Relaxed structures: Pmn21 Ag3PSe4(110) on P21/m TiS3(101)

1 cell of Ag3PSe4(110) on 2 of TiS3(101), with [001] along [010]; the film is strained by −0.2% and −0.5% in the plane and +0.1% along its normal. The learned potential PET-MAD placed the film on the substrate, for up to three pairs of terminations. DFT then relaxed up to 6 Å on each side of the interface, with the rest of the substrate held and the rest of the film rigid, and the same atoms of each slab alone.

The interface (30 Ag, 10 P, 72 S, 40 Se and 24 Ti atoms), relaxed in r2SCAN+rVV10:
176
Lattice="6.8057 0 0 0 10.6698 0 0 0 64" pbc="T T F"
S 0.853 8.018 6.874
S 4.255 8.018 6.874
S 2.556 0.079 7.082
S 5.959 0.079 7.082
S 2.557 3.167 7.904
S 5.96 3.167 7.904
Ti 0.853 1.342 8.199
Ti 4.256 1.342 8.199
S 0.852 6.791 8.504
S 4.255 6.791 8.504
Ti 2.554 8.608 8.576
Ti 5.957 8.608 8.576
S 2.557 2.26 9.746
S 5.96 2.26 9.746
S 0.853 10.007 9.662
S 4.255 10.007 9.662
S 0.85 5.128 10.991
S 4.253 5.128 10.991
S 2.554 7.896 11.165
S 5.957 7.896 11.165
S 2.552 0.507 12.214
S 5.955 0.507 12.214
Ti 0.851 9.359 12.166
Ti 4.253 9.359 12.166
S 0.851 3.922 12.629
S 4.253 3.922 12.629
Ti 2.552 5.74 12.677
Ti 5.955 5.74 12.677
S 0.851 7.191 13.695
S 4.253 7.191 13.695
S 2.552 9.99 13.86
S 5.955 9.99 13.86
S 0.851 2.246 15.067
S 4.253 2.246 15.067
S 2.552 5.045 15.232
S 5.955 5.045 15.232
Ti 0.851 6.496 16.25
Ti 4.253 6.496 16.25
S 2.552 8.314 16.298
S 5.955 8.314 16.298
S 0.851 1.059 16.713
S 4.253 1.059 16.713
Ti 2.552 2.877 16.762
Ti 5.955 2.877 16.762
S 0.851 4.328 17.78
S 4.253 4.328 17.78
S 2.552 7.127 17.944
S 5.955 7.127 17.944
S 0.851 10.053 19.152
S 4.253 10.053 19.152
S 2.552 2.182 19.316
S 5.955 2.182 19.316
Ti 0.851 3.633 20.334
Ti 4.253 3.633 20.334
S 2.552 5.451 20.383
S 5.955 5.451 20.383
Ti 2.552 0.013 20.846
Ti 5.955 0.013 20.846
S 0.851 8.865 20.798
S 4.253 8.865 20.798
S 0.851 1.465 21.864
S 4.253 1.465 21.864
S 2.552 4.264 22.029
S 5.955 4.264 22.029
S 0.851 7.189 23.236
S 4.253 7.189 23.236
S 2.552 9.988 23.4
S 5.955 9.988 23.4
Ti 0.851 0.77 24.419
Ti 4.253 0.77 24.419
S 2.552 2.587 24.467
S 5.955 2.587 24.467
S 0.851 6.002 24.882
S 4.253 6.002 24.882
Ti 2.552 7.82 24.93
Ti 5.955 7.82 24.93
S 0.85 9.281 25.942
S 4.254 9.281 25.943
S 2.551 1.384 26.112
S 5.955 1.392 26.113
S 0.797 4.23 27.441
S 4.26 4.229 27.394
S 2.552 7.161 27.407
S 5.954 7.135 27.475
Ti 0.849 8.6 28.493
Ti 4.253 8.583 28.5
S 2.55 10.426 28.632
S 5.951 10.402 28.559
Ti 2.571 5.155 28.911
Ti 5.925 5.089 29.066
S 4.235 3.293 29.221
S 0.897 3.3 29.269
S 0.879 6.497 29.996
S 4.2 6.473 30.018
S 2.563 9.095 30.192
S 5.951 9.217 30.226
Se 2.263 1.267 31.899
Se 5.993 4.181 31.878
Ag 1.484 7.409 32.306
Ag 4.609 2.097 32.507
Ag 1.726 3.711 32.536
Se 5.771 7.609 33.092
P 5.148 5.566 33.444
Se 2.916 5.667 33.651
Se 6.199 0.514 33.928
P 1.619 0.605 33.93
Se 2.249 9.16 34.257
Ag 4.679 9.063 35.058
Se 2.677 1.863 35.462
Ag 1.484 4.139 35.512
Se 5.794 4.83 35.466
Ag 5.455 2.244 35.741
Ag 2.01 8.62 36.886
Se 6.114 8.948 37.171
Se 2.42 6.005 37.25
Ag 4.916 6.679 37.259
Ag 1.542 1.648 37.784
Se 5.809 1.668 38.309
Se 2.917 10.227 38.748
P 5.138 10.243 38.691
Se 6.321 5.45 39.246
P 1.735 5.44 39.304
Se 2.402 3.343 39.687
Ag 4.937 3.353 40.213
Ag 1.51 9.002 40.74
Se 5.82 9.671 40.743
Se 2.71 6.736 40.821
Ag 5.42 7.055 41.107
Ag 2.01 2.719 42.223
Se 6.114 3.047 42.508
Se 2.42 0.103 42.587
Ag 4.916 0.777 42.596
Ag 1.542 6.416 43.121
Se 5.809 6.436 43.646
P 5.138 4.341 44.028
Se 2.917 4.326 44.085
P 1.735 10.208 44.641
Se 6.321 10.218 44.583
Se 2.402 8.111 45.024
Ag 4.937 8.121 45.55
Ag 1.51 3.101 46.077
Se 5.82 3.769 46.08
Se 2.71 0.835 46.157
Ag 5.42 1.153 46.443
Ag 2.01 7.487 47.559
Se 6.114 7.815 47.844
Se 2.42 4.871 47.923
Ag 4.916 5.546 47.932
Ag 1.542 0.514 48.458
Se 5.809 0.534 48.983
Se 2.917 9.094 49.421
P 5.138 9.11 49.365
Se 6.321 4.317 49.92
P 1.735 4.307 49.977
Se 2.402 2.209 50.361
Ag 4.937 2.219 50.887
Ag 1.51 7.869 51.413
Se 5.82 8.537 51.416
Se 2.71 5.603 51.494
Ag 5.42 5.921 51.78
Ag 1.793 1.558 52.925
Se 5.927 1.481 53.152
Se 2.268 9.597 53.445
Ag 4.889 9.734 53.685
Ag 1.937 5.694 53.935
Se 6.161 4.978 54.111
Se 2.992 3.273 54.542
P 5.195 3.018 54.602
Ag 4.569 6.902 54.681
P 1.619 9.006 55.523
Se 6.208 8.752 55.795
Ag 1.442 1.771 55.964
Se 2.407 7.01 56.066
Ag 4.788 0.204 56.391
Se 5.863 2.545 56.644
Se 2.352 10.331 57.123

The strained slab of Pmn21 Ag3PSe4(110) alone (30 Ag, 10 P and 40 Se atoms), relaxed in r2SCAN+rVV10:
80
Lattice="6.8057 0 0 0 10.6698 0 0 0 40.32" pbc="T T F"
Se 5.742 4.221 7.376
Se 2.436 1.373 7.84
Ag 1.377 3.732 8.103
Se 5.835 7.563 8.433
Ag 4.814 2.115 8.539
Se 2.81 5.832 8.712
P 5.039 5.57 8.974
Ag 1.175 7.669 9.845
P 1.779 0.905 9.888
Se 6.379 0.642 9.957
Se 2.749 9.609 10.384
Ag 5.33 8.876 10.559
Ag 1.461 4.866 10.801
Se 5.662 4.973 11.063
Se 2.508 2.443 11.342
Ag 5.177 2.351 11.58
Ag 2.005 8.653 12.711
Se 6.109 8.981 12.996
Se 2.414 6.037 13.075
Ag 4.911 6.712 13.084
Ag 1.537 1.68 13.61
Se 5.804 1.701 14.134
P 5.133 10.276 14.517
Se 2.912 10.26 14.573
P 1.729 5.473 15.129
Se 6.316 5.483 15.072
Se 2.397 3.375 15.512
Ag 4.932 3.385 16.038
Se 2.705 6.769 16.646
Ag 1.505 9.035 16.565
Se 5.814 9.704 16.568
Ag 5.415 7.087 16.932
Ag 2.005 2.752 18.048
Se 6.109 3.079 18.333
Se 2.414 0.136 18.412
Ag 4.911 0.81 18.421
Ag 1.537 6.449 18.946
Se 5.804 6.469 19.471
Se 2.912 4.359 19.91
P 5.133 4.374 19.853
Se 6.316 10.251 20.408
P 1.729 10.241 20.466
Se 2.397 8.143 20.849
Ag 4.932 8.153 21.375
Ag 1.505 3.134 21.902
Se 5.814 3.802 21.905
Se 2.705 0.867 21.983
Ag 5.415 1.186 22.269
Ag 2.005 7.52 23.385
Se 2.414 4.904 23.749
Se 6.109 7.848 23.669
Ag 4.911 5.578 23.757
Ag 1.537 0.547 24.283
Se 5.804 0.567 24.808
Se 2.912 9.127 25.247
P 5.133 9.142 25.19
Se 6.316 4.349 25.745
P 1.729 4.339 25.803
Se 2.397 2.242 26.186
Ag 4.932 2.252 26.712
Ag 1.505 7.902 27.238
Se 5.814 8.57 27.241
Se 2.705 5.636 27.319
Ag 5.415 5.954 27.605
Ag 1.788 1.591 28.751
Se 5.921 1.514 28.977
Se 2.263 9.63 29.27
Ag 4.884 9.767 29.511
Ag 1.931 5.727 29.76
Se 6.156 5.01 29.936
P 5.19 3.051 30.427
Se 2.986 3.306 30.368
Ag 4.564 6.935 30.507
P 1.614 9.039 31.349
Se 6.202 8.784 31.621
Ag 1.436 1.804 31.789
Se 2.401 7.043 31.891
Ag 4.783 0.236 32.217
Se 5.857 2.578 32.469
Se 2.347 10.363 32.948

The interface (30 Ag, 10 P, 72 S, 40 Se and 24 Ti atoms), relaxed in r2SCAN+rVV10:
176
Lattice="6.8057 0 0 0 10.6698 0 0 0 67.2" pbc="T T F"
S 0.852 8.312 6.76
S 4.255 8.312 6.76
S 0.851 6.827 8.174
S 4.254 6.827 8.174
Ti 2.554 8.596 8.575
Ti 5.956 8.596 8.575
S 0.852 10.064 9.405
S 4.254 10.064 9.405
S 0.846 5.111 10.713
S 4.249 5.111 10.713
S 2.553 7.864 10.947
S 5.955 7.864 10.947
S 2.552 0.485 11.911
S 5.955 0.485 11.911
Ti 0.849 9.354 11.905
Ti 4.252 9.354 11.905
S 0.855 3.904 12.349
S 4.257 3.904 12.349
Ti 2.552 5.718 12.42
Ti 5.955 5.718 12.42
S 0.852 7.164 13.443
S 4.255 7.164 13.443
S 2.552 9.99 13.587
S 5.955 9.99 13.587
S 0.851 2.246 14.794
S 4.253 2.246 14.794
S 2.552 5.045 14.959
S 5.955 5.045 14.959
Ti 0.851 6.496 15.977
Ti 4.253 6.496 15.977
S 2.552 8.314 16.025
S 5.955 8.314 16.025
S 0.851 1.059 16.44
S 4.253 1.059 16.44
Ti 2.552 2.877 16.488
Ti 5.955 2.877 16.488
S 0.851 4.328 17.507
S 4.253 4.328 17.507
S 2.552 7.127 17.671
S 5.955 7.127 17.671
S 0.851 10.053 18.878
S 4.253 10.053 18.878
S 2.552 2.182 19.043
S 5.955 2.182 19.043
Ti 0.851 3.633 20.061
Ti 4.253 3.633 20.061
S 2.552 5.451 20.109
S 5.955 5.451 20.109
S 0.851 8.865 20.524
S 4.253 8.865 20.524
Ti 2.552 0.013 20.573
Ti 5.955 0.013 20.573
S 0.851 1.465 21.591
S 4.253 1.465 21.591
S 2.552 4.264 21.755
S 5.955 4.264 21.755
S 0.851 7.189 22.963
S 4.253 7.189 22.963
S 2.552 9.988 23.127
S 5.955 9.988 23.127
Ti 0.851 0.77 24.145
Ti 4.253 0.77 24.145
S 2.552 2.587 24.194
S 5.955 2.587 24.194
S 0.851 6.002 24.609
S 4.253 6.002 24.609
Ti 2.552 7.82 24.657
Ti 5.955 7.82 24.657
S 0.851 9.271 25.675
S 4.253 9.271 25.675
S 2.552 1.4 25.84
S 5.955 1.4 25.84
S 0.835 4.272 27.074
S 4.258 4.272 27.073
S 2.55 7.132 27.189
S 5.952 7.128 27.201
Ti 0.85 8.59 28.218
Ti 4.251 8.59 28.218
S 2.548 10.406 28.316
S 5.95 10.399 28.257
Ti 2.546 4.932 28.731
S 0.835 3.138 28.77
S 4.257 3.138 28.769
Ti 5.948 4.947 28.761
S 0.857 6.45 29.699
S 4.237 6.446 29.702
S 2.553 9.169 29.936
S 5.957 9.228 29.923
S 2.544 4.225 31.207
S 5.941 4.188 31.309
Ti 0.85 5.694 32.058
Ti 4.253 5.694 32.067
S 5.914 7.501 32.348
S 2.533 7.446 32.616
S 2.548 5.822 33.877
S 6.005 6.112 33.874
Se 3.589 0.622 34.783
Se 0.385 3.495 35.335
Ag 5.956 1.223 35.581
Ag 2.84 2.806 35.929
Ag 6.185 7.721 35.895
Se 3.618 8.039 36.153
Se 0.669 9.912 36.435
P 2.925 10.078 36.515
P 6.487 4.135 37.342
Se 4.269 4.431 37.27
Se 0.414 6.199 37.759
Ag 2.913 6.641 38.221
Ag 6.104 0.309 38.427
Se 3.53 0.163 38.557
Se 0.464 2.684 38.829
Ag 3.151 2.815 39.041
Ag 6.765 7.083 40.189
Se 4.064 6.755 40.474
Ag 2.866 9.024 40.562
Se 0.369 9.699 40.553
Ag 6.297 3.386 41.088
Se 3.759 3.366 41.612
P 3.087 5.46 41.994
Se 0.866 5.476 42.051
Se 4.27 10.253 42.55
P 6.49 10.264 42.607
Se 0.352 1.691 42.99
Ag 2.887 1.681 43.516
Se 3.769 6.033 44.046
Ag 6.265 6.701 44.043
Se 0.66 8.967 44.124
Ag 3.369 8.649 44.41
Ag 6.765 2.315 45.526
Se 4.064 1.987 45.811
Ag 2.866 4.256 45.899
Se 0.369 4.931 45.89
Ag 6.297 9.287 46.424
Se 3.759 9.267 46.949
P 3.087 0.692 47.331
Se 0.866 0.708 47.388
Se 4.27 5.485 47.886
P 6.49 5.495 47.944
Se 0.352 7.593 48.327
Ag 2.887 7.583 48.853
Se 3.769 1.264 49.383
Ag 6.265 1.933 49.38
Se 0.66 4.199 49.46
Ag 3.369 3.881 49.746
Ag 6.765 8.216 50.863
Se 4.064 7.888 51.147
Se 0.369 0.162 51.227
Ag 2.866 10.158 51.235
Ag 6.297 4.519 51.761
Se 3.759 4.499 52.286
Se 0.866 6.609 52.724
P 3.087 6.594 52.668
Se 4.27 0.717 53.223
P 6.49 0.727 53.281
Se 0.352 2.824 53.664
Ag 2.887 2.814 54.19
Se 3.769 7.166 54.719
Ag 6.265 7.834 54.716
Se 0.66 10.101 54.797
Ag 3.369 9.782 55.083
Ag 6.548 3.476 56.229
Se 3.876 3.553 56.455
Se 0.217 6.106 56.748
Ag 2.838 5.97 56.988
Ag 6.692 10.009 57.238
Se 4.11 0.056 57.414
Se 0.941 1.76 57.846
P 3.145 2.016 57.905
Ag 2.519 8.802 57.984
P 6.374 6.697 58.827
Se 4.157 6.952 59.099
Ag 6.197 3.263 59.267
Se 0.356 8.693 59.369
Ag 2.738 4.83 59.694
Se 3.812 2.488 59.947
Se 0.302 5.373 60.426
